Relaxed point defects in Bi2OSe2 (P4/nmm)

Each is one defect in a periodic cell, named by the atoms that it adds and removes. Nearby atoms may have rearranged, and its site needn't be the most stable one. Unless it was free, the lattice is the bulk crystal's, which may come from another functional.

Mn in place of one Bi atom (Bi31MnO16Se32, charge +4, atomic moments summing to 2.3 μB), loosely relaxed in r2SCAN+rVV10:
80
Lattice="8.0802 8.0802 0 -8.0802 8.0802 0 0 0 14.6206" pbc="T T T"
O 3.063 5.044 0.043
O -5.005 5.106 0.011
O -0.952 5.074 -0.001
O 1.046 7.091 0.004
O -0.976 9.11 0.014
O 3.081 9.123 0.017
O -3.011 11.134 0.021
O 1.053 11.153 0.011
O -0.962 13.186 0.002
Mn -7.011 9.13 0.241
Bi -2.966 5.069 1.148
Bi 1.019 5.206 1.197
Bi -2.873 9.075 1.187
Bi 5.116 9.131 1.226
Bi 1.066 13.135 1.229
Bi -2.928 13.218 1.156
Bi 1.091 9.151 1.26
Se -0.86 2.937 2.711
Se -0.998 7.089 2.687
Se 3.056 7.094 2.66
Se -5.177 7.253 2.741
Se -6.972 9.13 2.654
Se -0.992 11.138 2.661
Se 3.063 11.154 2.662
Se 7.08 7.099 2.793
Bi 3.012 7.085 5.312
Bi -0.985 11.106 5.312
Bi 3.02 11.116 5.325
Bi -1.045 3.03 5.383
Bi -5.066 7.069 5.446
Bi -0.999 7.079 5.362
Bi 7.031 7.05 5.495
Se 0.982 5.031 5.77
Se 5.004 5.023 5.778
Se -3.064 5.056 5.807
Se -3.067 9.104 5.787
Se 0.947 0.995 5.944
Se 0.986 9.087 5.864
Se 5.001 9.085 5.889
Se 0.981 13.122 5.894
Bi 3.036 3.04 6.102
Se -1.023 3.034 8.747
Se -1.008 7.069 8.694
Se 7.051 7.062 8.746
Se 3.025 11.116 8.727
Se -5.053 7.087 8.774
Se 3.02 7.052 8.754
Se -1.015 11.114 8.751
Se 3.024 3.025 8.91
Bi 0.943 0.955 9.283
Bi -3.034 5.05 9.279
Bi 0.952 5.122 9.331
Bi -2.936 9.041 9.33
Bi 1.038 9.104 9.285
Bi 5.023 9.106 9.302
Bi 1.038 13.117 9.304
Bi -2.968 13.182 9.327
Se -2.983 5.081 11.934
Se -7.037 9.111 11.909
Se 1.047 5.103 11.96
Se -2.95 9.111 11.96
Se 1.061 9.117 11.961
Se 5.071 9.115 11.963
Se 1.054 13.136 11.963
Se -2.978 13.161 11.959
Bi -0.984 3.089 13.344
Bi -4.98 7.061 13.349
Bi -0.946 7.129 13.328
Bi -0.969 15.174 13.335
Bi 3.08 7.154 13.371
Bi -0.941 11.146 13.374
Bi 3.063 11.129 13.376
Bi -4.957 11.201 13.413
O -0.837 1.039 14.592
O 1.058 2.917 14.581
O -2.959 3.066 14.612
O -2.993 7.112 14.611
O 5.122 7.106 14.614
O -7.026 7.239 14.574
O -5.147 9.128 14.594

Mn in place of one Bi atom (Bi31MnO16Se32, charge +2, atomic moments summing to 3.8 μB), loosely relaxed in r2SCAN+rVV10:
80
Lattice="8.0802 8.0802 0 -8.0802 8.0802 0 0 0 14.6206" pbc="T T T"
O -2.989 3.02 0.024
O 3.024 5.087 0.001
O -1.044 9.101 0.031
O 3.068 9.102 0.032
O -3.067 11.107 0.029
O 1.01 11.113 0.003
Mn 1.011 1.023 0.233
Bi -3.112 5.182 1.221
Bi 1.014 5.197 1.183
Bi 5.142 5.178 1.222
Bi -3.007 9.091 1.179
Bi 5.039 9.088 1.173
Bi 1.017 9.159 1.24
Bi 1.018 13.278 1.251
Se -5.072 7.04 2.646
Se -1.008 7.051 2.675
Se 3.016 7.055 2.673
Se -1.077 11.11 2.677
Se 3.069 11.117 2.667
Se -0.995 15.119 2.651
Se -0.185 2.783 2.917
Se 2.208 2.786 2.925
Bi -5.036 6.957 5.27
Bi -1.024 7.047 5.332
Bi 3.045 7.047 5.33
Bi -1.019 11.068 5.322
Bi 3.028 11.069 5.312
Bi -1.027 15.036 5.27
Bi -0.884 2.952 5.639
Bi 2.912 2.95 5.647
Se -3.021 4.989 5.804
Se -3.073 9.045 5.796
Se 0.996 9.051 5.833
Se 5.064 9.053 5.778
Se -3.076 13.067 5.819
Se 0.996 13.072 5.854
Se 0.998 5.056 6.012
Se -7.079 8.979 6.121
Se -1.015 11.087 8.75
Se 3.039 11.087 8.748
Se -1.002 3.015 8.836
Se -5.041 7.039 8.771
Se -1.012 7.058 8.758
Se 3.035 7.061 8.759
Se -5.059 11.092 8.842
Se -1.021 15.118 8.767
Bi -3.043 5.047 9.286
Bi 1.005 5.071 9.326
Bi -7.079 9.045 9.296
Bi -3.023 9.072 9.301
Bi 1 9.092 9.284
Bi 5.042 9.072 9.3
Bi -3.022 13.124 9.284
Bi 1 13.111 9.284
Se -3.03 5.072 11.94
Se 5.06 5.075 11.941
Se -7.056 9.081 11.936
Se -3.011 9.103 11.949
Se 1.019 9.119 11.95
Se 5.048 9.103 11.944
Se 1.018 5.103 11.972
Se 1.016 13.125 11.952
Bi -5.032 7.091 13.295
Bi 7.054 7.085 13.298
Bi -1.05 3.114 13.408
Bi 3.071 3.114 13.409
Bi -0.991 7.104 13.351
Bi 3.009 7.103 13.352
Bi -0.995 11.134 13.415
Bi 3.016 11.135 13.413
O -0.891 1.022 14.59
O 1.011 2.917 14.589
O -5.038 5.101 14.614
O -0.999 5.085 14.619
O -3.046 7.115 14.603
O 1.011 7.145 14.599
O 5.07 7.119 14.601
O -7.07 7.182 14.565
O -5.167 9.103 14.589
O -1.02 13.183 14.612

Mn in place of one Bi atom (Bi31MnO16Se32, charge +3, atomic moments summing to 3 μB), loosely relaxed in r2SCAN+rVV10:
80
Lattice="8.0802 8.0802 0 -8.0802 8.0802 0 0 0 14.6206" pbc="T T T"
O -2.945 3.072 0.005
O -4.996 5.122 0.024
O 3.031 5.06 0.023
O 1.045 7.096 0.013
O 5.128 7.111 0.008
O -0.966 9.109 0.023
O 3.083 9.122 0.037
O -3 11.101 0.008
O 1.054 11.156 0.031
O -0.956 13.193 0.018
Mn -6.993 9.147 0.281
Bi -2.949 5.089 1.155
Bi 1.041 5.182 1.191
Bi -2.885 9.095 1.191
Bi -2.885 13.256 1.25
Bi 5.183 9.129 1.252
Bi 1.099 9.158 1.263
Bi 1.072 13.21 1.251
Se -0.83 2.957 2.72
Se 6.981 6.987 2.697
Se -0.999 7.09 2.685
Se 3.042 7.067 2.668
Se -5.149 7.288 2.735
Se -6.718 9.397 2.693
Se -1.016 11.125 2.671
Se 3.069 11.168 2.674
Bi 6.992 7.013 5.335
Bi -1.02 7.064 5.346
Bi 3.003 7.064 5.319
Bi -1.012 11.091 5.325
Bi 3.007 11.105 5.327
Bi -1.056 3.018 5.379
Bi -5.081 7.056 5.416
Se -3.081 5.044 5.82
Se 0.964 5.021 5.787
Se 4.989 5.005 5.843
Se -3.084 9.072 5.804
Se 0.928 0.97 5.901
Se 0.976 9.069 5.857
Se 4.991 9.063 5.863
Se 0.956 13.11 5.866
Bi 2.994 3.005 6.008
Se -1.038 3.025 8.743
Se -1.023 7.063 8.703
Se 7.037 7.05 8.719
Se 3.012 11.103 8.747
Se 3.006 3.014 8.827
Se -5.071 7.068 8.774
Se 3.011 7.051 8.76
Se -1.029 11.1 8.753
Bi 0.93 0.948 9.27
Bi -3.036 5.042 9.286
Bi 0.945 5.107 9.316
Bi -2.954 9.041 9.315
Bi 1.025 9.1 9.303
Bi 5.037 9.098 9.312
Bi 1.016 13.118 9.312
Bi -2.971 13.173 9.321
Se -2.983 5.082 11.936
Se 1.045 5.104 11.943
Se -7.037 9.111 11.891
Se -2.951 9.112 11.942
Se 1.064 9.124 11.968
Se 5.08 9.121 11.968
Se 1.057 13.144 11.968
Se -2.967 13.172 11.962
Bi -0.983 3.09 13.344
Bi -4.976 7.069 13.349
Bi -0.936 7.135 13.339
Bi -0.962 15.176 13.349
Bi 3.088 7.138 13.407
Bi 3.059 11.122 13.421
Bi -4.935 11.214 13.417
Bi -0.944 11.152 13.407
O -0.83 1.051 14.612
O 1.062 2.929 14.57
O -0.944 5.079 14.612
O -2.984 7.119 14.604
O -7.015 7.241 14.595
O -5.137 9.128 14.575

Mn in place of one Bi atom (Bi31MnO16Se32, charge +5, atomic moments summing to 3 μB), relaxed in r2SCAN+rVV10:
80
Lattice="8.0802 8.0802 0 -8.0802 8.0802 0 0 0 14.6206" pbc="T T T"
O 3.058 5.017 0.041
O -0.956 5.067 0
O -5.181 9.108 0.001
O -0.976 9.11 0.009
O -3.034 11.13 0.02
Mn -7.063 9.084 0.184
Bi -2.979 5.059 1.145
Bi -2.981 13.162 1.101
Bi 0.998 5.206 1.199
Bi -2.86 9.057 1.194
Bi 5.062 9.143 1.179
Bi 1.076 13.098 1.185
Bi 1.089 9.145 1.257
Se 3.078 7.113 2.648
Se -0.874 2.937 2.724
Se -0.995 7.093 2.686
Se -7.222 8.879 2.684
Se -0.971 11.15 2.65
Se 3.067 11.149 2.654
Se -5.169 7.234 2.76
Se 7.256 7.258 2.873
Bi 3.026 7.116 5.299
Bi -0.954 11.12 5.298
Bi 3.046 11.129 5.319
Bi -1.022 3.054 5.404
Bi -0.971 7.093 5.368
Bi -5.032 7.087 5.476
Se 5.033 5.065 5.664
Se -3.051 5.072 5.812
Se 1.003 5.051 5.752
Bi 7.088 7.09 5.785
Se -3.052 9.141 5.792
Se 0.997 9.112 5.863
Se 5.015 9.111 5.893
Se 1.004 13.145 5.909
Se 0.984 1.042 6.016
Bi -4.987 11.168 6.136
Se -1.005 7.078 8.697
Se 3.029 7.063 8.743
Se -1.007 11.133 8.742
Se 3.029 11.127 8.711
Se -1.013 3.041 8.754
Se -5.042 7.102 8.788
Se 7.074 7.097 8.769
Se 3.053 3.059 8.915
Bi 0.99 0.998 9.307
Bi -3.03 5.056 9.276
Bi 0.957 5.133 9.33
Bi -2.932 9.05 9.334
Bi 1.042 9.108 9.272
Bi 4.991 9.136 9.297
Bi 1.066 13.1 9.301
Bi -2.976 13.182 9.328
Se -2.984 5.083 11.934
Se -7.046 9.102 11.936
Se -2.999 13.143 11.945
Se 1.042 5.096 11.962
Se -2.952 9.105 11.968
Se 1.054 9.109 11.953
Se 5.058 9.106 11.951
Se 1.048 13.125 11.954
Bi -0.994 3.092 13.335
Bi -4.976 7.057 13.345
Bi -0.946 7.122 13.321
Bi 3.062 7.143 13.347
Bi 3.062 11.128 13.332
Bi -1.011 15.13 13.321
Bi -0.939 11.126 13.351
Bi -4.998 11.152 13.421
O -7.054 7.202 14.545
O -0.872 1.011 14.561
O 1.033 2.89 14.602
O -2.971 3.063 14.596
O -5.004 5.096 14.615
O -2.998 7.107 14.615
O 1.046 7.085 14.619
O 5.103 7.08 14.603
O 3.079 9.123 14.614
O 1.057 11.148 14.606
O -0.983 13.17 14.613

Mn in place of one Bi atom (Bi31MnO16Se32, atomic moments summing to 3.9 μB), loosely relaxed in r2SCAN+rVV10:
80
Lattice="8.0802 8.0802 0 -8.0802 8.0802 0 0 0 14.6206" pbc="T T T"
O -1.002 1.011 0.007
O -5.054 9.091 0.008
Bi 1.012 1.011 1.246
Bi -3.028 5.051 1.173
Bi 1.012 5.06 1.205
Bi 5.052 5.051 1.172
Bi -3.02 9.091 1.206
Bi 1.012 9.091 1.212
Bi 5.043 9.091 1.206
Bi 1.013 13.122 1.204
Se -1.01 3.028 2.68
Se 3.024 3.027 2.676
Se -5.055 7.07 2.674
Se -1.012 7.069 2.673
Se 3.027 7.069 2.673
Se 7.07 7.072 2.68
Se -1.012 11.112 2.674
Se 3.028 11.111 2.674
Bi -0.993 3.008 5.323
Bi -5.045 7.084 5.314
Bi -1.006 7.074 5.307
Bi 3.044 7.077 5.307
Bi 7.087 7.089 5.321
Bi -5.046 11.092 5.317
Bi -1.006 11.103 5.312
Bi 3.044 11.101 5.311
Se -3.036 5.047 5.868
Se 1.002 5.05 5.867
Se 5.043 5.054 5.87
Se -7.069 9.086 5.945
Se -3.035 9.086 5.872
Se 1.001 9.086 5.867
Se 5.034 9.087 5.874
Se 1.002 13.128 5.866
Se -0.846 2.849 8.82
Se -1.01 7.061 8.784
Se 3.034 7.054 8.788
Se -5.17 7.214 8.834
Se 7.229 7.251 8.817
Se -5.177 10.967 8.83
Se -1.011 11.119 8.78
Se 3.035 11.126 8.785
Mn 1 1.012 9.34
Bi 0.982 4.999 9.321
Bi -3.059 5.067 9.287
Bi -3.038 9.099 9.317
Bi 0.999 9.098 9.302
Bi 5.057 9.097 9.314
Bi -3.055 13.103 9.287
Bi 0.982 13.173 9.32
Se 1.013 5.046 11.95
Se 5.047 5.049 11.907
Se -3.032 5.057 11.907
Se -7.056 9.092 11.866
Se -3.022 9.091 11.948
Se 1.016 9.091 11.931
Se 5.052 9.089 11.949
Se 1.014 13.138 11.949
Bi -0.961 2.981 13.366
Bi 2.977 2.979 13.364
Bi -5.102 7.122 13.366
Bi -1.018 7.066 13.394
Bi 3.035 7.066 13.394
Bi 7.12 7.122 13.366
Bi -1.018 11.117 13.393
Bi 3.035 11.116 13.393
O 1.009 3.023 14.614
O -1.004 5.049 14.604
O 3.025 5.049 14.606
O -7.071 7.078 14.614
O -3.028 7.077 14.594
O 1.009 7.074 14.605
O 5.05 7.076 14.593
O -1.002 9.092 14.618
O 3.028 9.091 14.618
O -3.029 11.104 14.594
O 1.01 11.108 14.604
O 5.05 11.106 14.592
O -1.004 13.133 14.604
O 3.025 13.132 14.606

Mn in place of one Bi atom (Bi31MnO16Se32, charge -2, atomic moments summing to 4 μB), loosely relaxed in r2SCAN+rVV10:
80
Lattice="8.0802 8.0802 0 -8.0802 8.0802 0 0 0 14.6206" pbc="T T T"
Bi 1.011 1.01 1.221
Bi -3.026 5.051 1.178
Bi 1.014 5.054 1.203
Bi -3.026 9.09 1.2
Bi 1.013 9.09 1.202
Bi 5.056 9.09 1.203
Bi -3.026 13.13 1.177
Bi 1.013 13.127 1.203
Se -1.006 3.012 2.72
Se 3.002 3.01 2.715
Se -5.078 7.087 2.716
Se -1.02 7.071 2.681
Se 3.02 7.071 2.68
Se 7.076 7.086 2.719
Se -1.02 11.105 2.679
Se 3.019 11.104 2.679
Bi -1.003 7.064 5.335
Bi 3.03 7.063 5.335
Bi -1.003 11.114 5.334
Bi 3.031 11.114 5.335
Bi -0.999 3.016 5.39
Bi -5.059 7.083 5.384
Bi 7.082 7.081 5.389
Bi -5.06 11.095 5.383
Se 1.003 5.046 5.879
Se 5.044 5.044 5.868
Se -3.036 5.052 5.868
Se -3.016 9.091 5.885
Se 1.007 9.088 5.865
Se 5.025 9.087 5.881
Se 1.003 13.131 5.88
Se 1 1.008 6.143
Se -0.946 2.947 8.799
Se -1.013 7.066 8.762
Se 3.033 7.061 8.764
Se -5.111 7.155 8.802
Se 7.135 7.151 8.798
Se -5.113 11.031 8.799
Se -1.013 11.118 8.76
Se 3.033 11.121 8.764
Bi -3.03 5.051 9.234
Bi 5.05 5.051 9.234
Mn 1.008 1.011 9.3
Bi 1.004 4.976 9.278
Bi -3.06 9.093 9.278
Bi 1.009 9.092 9.269
Bi 5.079 9.091 9.278
Bi 1.006 13.206 9.279
Se -7.06 9.09 11.846
Se -3.015 5.053 11.898
Se 1.023 5.052 11.94
Se -3.016 9.093 11.939
Se 1.025 9.095 11.93
Se 5.06 9.092 11.939
Se -3.015 13.131 11.899
Se 1.023 13.133 11.942
Bi -0.972 2.993 13.345
Bi 2.983 2.99 13.345
Bi -5.095 7.111 13.346
Bi 7.108 7.109 13.345
Bi -1.023 7.063 13.381
Bi 3.04 7.063 13.383
Bi -1.023 11.119 13.382
Bi 3.039 11.119 13.384
O -1.006 1.011 14.615
O -3.024 3.03 14.596
O 1.01 3.027 14.606
O -1.007 5.048 14.608
O 3.027 5.047 14.609
O -5.053 5.054 14.609
O -7.07 7.073 14.606
O -3.031 7.072 14.595
O 1.012 7.068 14.602
O 5.056 7.071 14.596
O -5.056 9.09 14.617
O -1.012 9.091 14.615
O 3.033 9.091 14.616
O -3.032 11.109 14.595
O 1.012 11.113 14.603
O -1.007 13.134 14.608

Mn in place of one Bi atom (Bi31MnO16Se32, charge -1, atomic moments summing to 4.6 μB), loosely relaxed in r2SCAN+rVV10:
80
Lattice="8.0802 8.0802 0 -8.0802 8.0802 0 0 0 14.6206" pbc="T T T"
O -1.006 1.01 0.002
O -5.052 9.09 0.004
Bi 1.011 1.01 1.223
Bi -3.027 5.05 1.176
Bi 1.013 5.054 1.199
Bi -3.025 9.09 1.198
Bi 1.013 9.09 1.193
Bi 5.051 9.09 1.199
Bi -3.027 13.13 1.175
Bi 1.013 13.127 1.199
Se -1.005 3.017 2.71
Se 3.009 3.018 2.704
Se -5.07 7.083 2.706
Se -1.013 7.069 2.679
Se 3.027 7.069 2.68
Se 7.08 7.084 2.71
Se -1.014 11.109 2.679
Se 3.027 11.11 2.68
Bi -1.011 7.07 5.322
Bi 3.039 7.07 5.321
Bi -1.012 11.107 5.321
Bi 3.039 11.109 5.32
Bi -0.991 3.018 5.361
Bi -5.059 7.08 5.356
Bi -5.058 11.098 5.353
Bi -0.991 15.16 5.361
Se -3.041 5.05 5.859
Se 5.039 5.048 5.86
Se 1.003 5.052 5.858
Se -3.051 9.088 5.862
Se 1.002 9.09 5.853
Se 5.046 9.089 5.862
Se 1.001 13.124 5.861
Se 1.005 1.01 6.042
Se -0.921 2.955 8.805
Se 2.949 2.957 8.807
Se -5.134 7.145 8.805
Se -1.026 7.075 8.791
Se 3.055 7.075 8.791
Se -1.03 11.105 8.793
Se 3.052 11.108 8.793
Se -0.923 15.227 8.805
Bi 1.004 4.993 9.292
Bi 5.047 5.047 9.255
Bi -3.033 5.056 9.254
Bi -3.09 9.089 9.294
Bi 1.006 9.09 9.297
Bi 5.108 9.091 9.295
Bi 1.002 13.19 9.293
Mn 1.004 1.01 9.361
Se 1.015 5.047 11.945
Se -3.02 5.052 11.904
Se -7.059 9.092 11.885
Se -3.029 9.09 11.943
Se 1.02 9.092 11.933
Se 5.062 9.093 11.942
Se -3.02 13.133 11.905
Se 1.016 13.136 11.946
Bi -0.969 2.988 13.348
Bi 2.982 2.986 13.349
Bi -5.097 7.114 13.349
Bi 7.112 7.113 13.348
Bi -1.024 7.06 13.382
Bi 3.041 7.06 13.382
Bi -1.024 11.122 13.382
Bi 3.041 11.122 13.382
O 1.008 3.028 14.61
O -5.051 5.05 14.61
O -1.006 5.051 14.609
O 3.029 5.051 14.61
O -7.071 7.072 14.61
O -3.029 7.073 14.596
O 1.01 7.07 14.602
O 5.051 7.073 14.596
O -1.008 9.09 14.617
O 3.033 9.09 14.616
O -3.029 11.107 14.596
O 1.01 11.111 14.602
O 5.05 11.108 14.596
O -1.006 13.13 14.609

Mn in place of one Bi atom (Bi31MnO16Se32, charge +1, atomic moments summing to 3.1 μB), loosely relaxed in r2SCAN+rVV10:
80
Lattice="8.0802 8.0802 0 -8.0802 8.0802 0 0 0 14.6206" pbc="T T T"
O -1.007 9.104 0.004
O 3.035 9.105 0.003
Bi 1.014 1.025 1.179
Bi -3.024 5.071 1.203
Bi 1.015 5.069 1.207
Bi 5.052 5.069 1.205
Bi -3.038 9.113 1.208
Bi 1.014 9.114 1.226
Bi 5.068 9.112 1.208
Bi 1.015 13.166 1.207
Se -0.996 3.022 2.716
Se 3.018 3.022 2.71
Se -5.066 7.092 2.703
Se -1.012 7.071 2.659
Se 3.029 7.072 2.661
Se 7.09 7.092 2.705
Se -1.01 11.12 2.658
Se 3.031 11.12 2.66
Bi -1.008 7.056 5.295
Bi 3.035 7.055 5.299
Bi -1.007 11.076 5.296
Bi 3.037 11.077 5.299
Bi -1.013 15.132 5.35
Bi -1.005 2.987 5.357
Bi -5.039 7.051 5.351
Bi -5.047 11.069 5.354
Se -3.024 5.004 5.879
Se 0.991 5.012 5.879
Se -3.039 9.055 5.88
Se 0.994 9.061 5.865
Se 5.03 9.054 5.886
Se -3.061 13.083 5.878
Se 0.992 13.096 5.863
Se -7.092 9.004 6.276
Se -1.008 7.057 8.778
Se 3.031 7.052 8.775
Se 7.139 7.144 8.818
Se -5.132 7.154 8.839
Se -1.022 11.112 8.78
Se 3.045 11.108 8.775
Se -0.835 2.814 8.862
Se -5.238 10.887 8.861
Mn 1.002 1.053 9.098
Bi 1.009 5.011 9.342
Bi -3.083 5.097 9.284
Bi 5.085 5.094 9.285
Bi -3.033 9.099 9.332
Bi 1.013 9.09 9.302
Bi 5.037 9.099 9.332
Bi 1.012 13.139 9.328
Se 1.003 1.013 11.517
Se -3.042 5.078 11.913
Se 1.018 9.106 11.941
Se -2.997 13.161 11.912
Se 1.016 5.099 11.954
Se -2.988 9.109 11.952
Se 5.024 9.105 11.954
Se 1.013 13.126 11.951
Bi -1.003 3.048 13.374
Bi 3.027 3.049 13.375
Bi -5.038 7.078 13.373
Bi -1.002 7.099 13.39
Bi 3.024 7.101 13.389
Bi 7.059 7.078 13.371
Bi -1.002 11.122 13.393
Bi 3.025 11.122 13.392
O -0.992 1.03 14.586
O 1.011 3.025 14.571
O -3.012 3.051 14.596
O -1.011 5.046 14.607
O 3.039 5.044 14.608
O -5.042 5.087 14.61
O -7.069 7.105 14.567
O -3.043 7.081 14.597
O 1.012 7.081 14.612
O 5.067 7.08 14.6
O -5.058 9.109 14.585
O -3.044 11.131 14.595
O 1.013 11.128 14.613
O -1.011 13.166 14.61

Mg in place of one Bi atom (Bi31MgO16Se32, charge +1), loosely relaxed in r2SCAN+rVV10:
80
Lattice="8.0802 8.0802 0 -8.0802 8.0802 0 0 0 14.6206" pbc="T T T"
O 3.007 4.996 0.008
O 5.013 7.038 0.01
O -1.051 9.057 0.007
O 2.995 9.053 0.017
O 0.968 11.084 0.007
O 5.026 11.096 0
O -1.048 13.105 0.02
O 3.007 13.121 0.013
Bi 0.985 0.993 1.167
Bi -3.076 5.008 1.249
Bi 0.944 4.993 1.215
Bi -3.094 9.03 1.215
Bi 0.956 9.04 1.227
Bi 5 9.056 1.227
Bi 0.971 13.081 1.229
Bi 5.007 5.011 1.253
Se -1.032 3.011 2.695
Se 3 3.01 2.685
Se -5.083 7.062 2.696
Se -1.036 7.052 2.661
Se 3.008 7.053 2.685
Se 7.049 7.061 2.69
Se -1.036 11.1 2.685
Se 3.006 11.098 2.674
Bi -4.994 7.102 5.347
Bi -0.961 7.11 5.302
Bi 3.06 7.109 5.327
Bi -0.959 11.144 5.332
Bi 3.062 11.143 5.318
Bi -4.993 11.165 5.321
Bi -0.979 15.174 5.291
Bi -0.974 3.083 5.352
Se 1.082 5.108 5.843
Se -2.957 9.145 5.842
Se -2.962 5.104 5.854
Se 1.079 9.138 5.865
Se 5.129 9.135 5.878
Se -2.942 13.202 5.88
Se 1.077 13.197 5.879
Se -6.98 9.157 6.041
Mg 1.204 1.211 8.737
Se -0.862 3.058 8.688
Se -4.998 7.19 8.716
Se -4.947 11.197 8.746
Se 3.117 11.17 8.739
Se -0.933 7.133 8.755
Se 3.149 7.129 8.804
Se -0.911 11.184 8.794
Bi -2.977 5.105 9.219
Bi 1.007 5.063 9.288
Bi 5.053 5.06 9.342
Bi -3.004 9.116 9.3
Bi 1.035 9.133 9.307
Bi 5.078 9.199 9.338
Bi 1.102 13.176 9.346
Se -0.571 15.567 9.633
Se 0.662 0.671 11.276
Se -3.046 5.035 11.893
Se 0.975 5 11.929
Se -3.068 9.06 11.936
Se 4.986 4.989 11.962
Se 0.979 9.06 11.956
Se 4.935 9.112 11.967
Se 1.037 13.016 11.972
Bi -1.115 3.027 13.395
Bi 3.05 3.06 13.425
Bi -5.067 6.975 13.399
Bi -1.057 7.034 13.382
Bi 7.016 7.026 13.448
Bi 2.976 7.056 13.401
Bi -1.034 11.063 13.401
Bi 2.978 11.064 13.378
O 0.966 2.981 14.568
O -1.056 5.006 14.613
O -3.081 7.033 14.601
O 0.969 7.032 14.615
O 7.043 9.049 14.597
O -5.1 9.056 14.585
O -3.087 11.092 14.617
O 0.963 15.136 14.582

Mg in place of one Bi atom (Bi31MgO16Se32, charge +3), loosely relaxed in r2SCAN+rVV10:
80
Lattice="8.0802 8.0802 0 -8.0802 8.0802 0 0 0 14.6206" pbc="T T T"
O -1.055 5.014 0.023
O 3.008 5.004 0.032
O -3.073 7.042 0.011
O 0.979 7.043 0.014
O 5.016 7.037 0.036
O -1.047 9.07 0.027
O 3.015 9.068 0.022
O -3.078 11.101 0.019
O 0.988 11.104 0.011
O 5.032 11.107 0.023
O -1.046 13.105 0.042
O 3.017 13.127 0.027
Bi 0.982 0.987 1.186
Bi 0.967 9.053 1.246
Bi 5.009 9.058 1.248
Bi 0.976 13.09 1.247
Bi -3.066 5.023 1.302
Bi 0.964 5.005 1.255
Bi -3.078 9.049 1.257
Bi -3.071 13.087 1.301
Se -1.044 3.04 2.716
Se 3.008 3.025 2.691
Se -5.067 7.061 2.702
Se -1.03 7.066 2.67
Se 3.009 7.058 2.685
Se 7.038 7.056 2.695
Se -1.029 11.105 2.682
Se 3.009 11.108 2.663
Bi 3.106 3.117 5.321
Bi -4.981 7.105 5.343
Bi -0.96 7.136 5.311
Bi 3.068 7.132 5.328
Bi 7.091 7.109 5.297
Bi -0.964 11.154 5.321
Bi 3.063 11.153 5.297
Bi -0.989 3.111 5.358
Se -2.946 5.118 5.893
Se 1.099 5.136 5.88
Se -6.966 9.182 5.911
Se -2.949 9.165 5.878
Se 1.085 9.161 5.871
Se 5.148 9.174 5.936
Se -2.929 13.222 5.927
Se 1.088 13.207 5.89
Mg -6.815 9.311 8.515
Se -0.823 3.046 8.719
Se -4.987 7.18 8.73
Se 3.141 11.184 8.682
Se -0.898 7.148 8.755
Se 3.167 7.162 8.757
Se -4.965 11.17 8.794
Se -0.889 11.176 8.758
Se -0.765 15.365 9.057
Bi 1.016 5.046 9.335
Bi -2.97 5.118 9.255
Bi -3.035 9.082 9.337
Bi 1.032 9.084 9.35
Bi 1.099 13.107 9.329
Bi 5.003 9.164 9.356
Bi -3.012 13.147 9.358
Se -7.72 8.423 10.785
Se -3.047 5.034 11.908
Se 1.003 13.057 11.947
Se 0.973 4.997 11.965
Se -3.072 9.062 11.964
Se 0.988 9.069 11.977
Se 4.967 9.069 11.968
Se -3.067 13.089 11.971
Bi -1.044 7.048 13.412
Bi 2.977 7.044 13.434
Bi -1.05 11.066 13.435
Bi 2.996 11.079 13.431
Bi -1.105 3.066 13.459
Bi 3.05 3.065 13.464
Bi -5.024 6.986 13.458
Bi 6.989 7 13.493
O 0.968 2.992 14.603
O -5.098 9.063 14.616
O 7.048 9.064 14.613
O 0.974 15.149 14.593

Mg in place of one Bi atom (Bi31MgO16Se32, atomic moments summing to 0.6 μB), loosely relaxed in r2SCAN+rVV10:
80
Lattice="8.0802 8.0802 0 -8.0802 8.0802 0 0 0 14.6206" pbc="T T T"
O 3.009 9.062 0.001
O -1.036 13.115 0
Bi 0.994 0.997 1.179
Bi -3.061 5.019 1.191
Bi 0.959 5.008 1.199
Bi -3.072 9.038 1.2
Bi 0.977 9.057 1.206
Bi 5.018 9.075 1.201
Bi -3.057 13.101 1.213
Bi 0.996 13.098 1.2
Se -1.017 3.001 2.701
Se 2.987 2.997 2.709
Se -5.088 7.071 2.704
Se -1.027 7.055 2.666
Se 3.012 7.052 2.676
Se 7.058 7.065 2.708
Se -1.032 11.097 2.677
Se 3.012 11.097 2.676
Bi -0.989 7.09 5.311
Bi 3.046 7.09 5.317
Bi 7.089 7.088 5.325
Bi -0.99 11.124 5.317
Bi 3.048 11.125 5.319
Bi -0.983 3.048 5.358
Bi 3.045 3.045 5.354
Bi -5.032 7.094 5.359
Se -2.998 5.083 5.845
Se 1.048 5.087 5.846
Se -2.996 9.126 5.846
Se 1.043 9.123 5.85
Se 5.094 9.12 5.879
Se -2.988 13.17 5.877
Se 1.038 13.17 5.882
Se -7.03 9.124 6.136
Se -0.878 3.03 8.741
Se 3.105 11.162 8.749
Se -0.956 7.128 8.761
Se 3.121 7.126 8.788
Se -5.038 7.185 8.754
Se -5.004 11.153 8.771
Se -0.951 11.175 8.792
Mg 1.139 1.14 9.024
Bi -2.98 5.103 9.236
Bi 1.039 5.058 9.284
Bi 5.11 5.123 9.303
Bi -3.023 9.127 9.291
Bi 1.05 9.132 9.295
Bi 5.111 9.17 9.303
Bi 1.082 13.214 9.309
Se -0.769 15.384 9.453
Se -7.165 8.99 11.629
Se -3.026 5.043 11.898
Se 0.994 5.025 11.933
Se -3.046 9.071 11.935
Se 0.995 9.072 11.945
Se 4.98 9.125 11.949
Se -3.057 13.092 11.942
Se 1.055 13.061 11.955
Bi -1.048 2.976 13.352
Bi 3.033 3.038 13.391
Bi -5.111 7.043 13.352
Bi -1.059 7.026 13.373
Bi 7.036 7.043 13.395
Bi 2.988 7.056 13.386
Bi -1.031 11.072 13.387
Bi 3 11.085 13.361
O 0.983 2.993 14.575
O -1.038 5.022 14.603
O 3.016 5.006 14.612
O -3.058 7.045 14.593
O 0.989 7.042 14.604
O 5.031 7.045 14.609
O -5.086 9.066 14.589
O -1.038 9.072 14.619
O 7.047 9.058 14.6
O -3.072 11.096 14.601
O 0.982 11.091 14.61
O 5.038 11.093 14.602
O 3.011 13.122 14.614
O 0.977 15.131 14.587
